Relaxed crystal structures

BaRuO3 (Pn-3), relaxed in r2SCAN:
{"group": "Pn-3", "origin": 2, "cell": {"a": 9.441}, "sites": [["Ba", "4b", 0, 0, 0], ["Ba", "8e", 0.4036, 0.4036, 0.4036], ["Ru", "12g", 0.386, 0.75, 0.25], ["O", "12f", 0.5853, 0.25, 0.25], ["O", "24h", 0.6039, 0.2573, 0.5372]]}

BaRuO3 (P3), relaxed in r2SCAN:
{"group": "P3", "cell": {"a": 9.961, "c": 5.126}, "sites": [["Ba", "3d", 0.001, 0.3339, 0], ["Ba", "3d", 0.001, 0.6684, 0.4962], ["Ru", "1a", 0, 0, 0.1575], ["Ru", "1a", 0, 0, 0.684], ["Ru", "1b", "1/3", "2/3", 0.1832], ["Ru", "1b", "1/3", "2/3", 0.657], ["Ru", "1c", "2/3", "1/3", 0.355], ["Ru", "1c", "2/3", "1/3", 0.8285], ["O", "3d", 0.1477, 0.0008, 0.4184], ["O", "3d", 0.1609, 0.1606, 0.9182], ["O", "3d", 0.1736, 0.5059, 0.4175], ["O", "3d", 0.1847, 0.6647, 0.9178], ["O", "3d", 0.5056, 0.174, 0.5946], ["O", "3d", 0.5197, 0.3348, 0.0943]]}
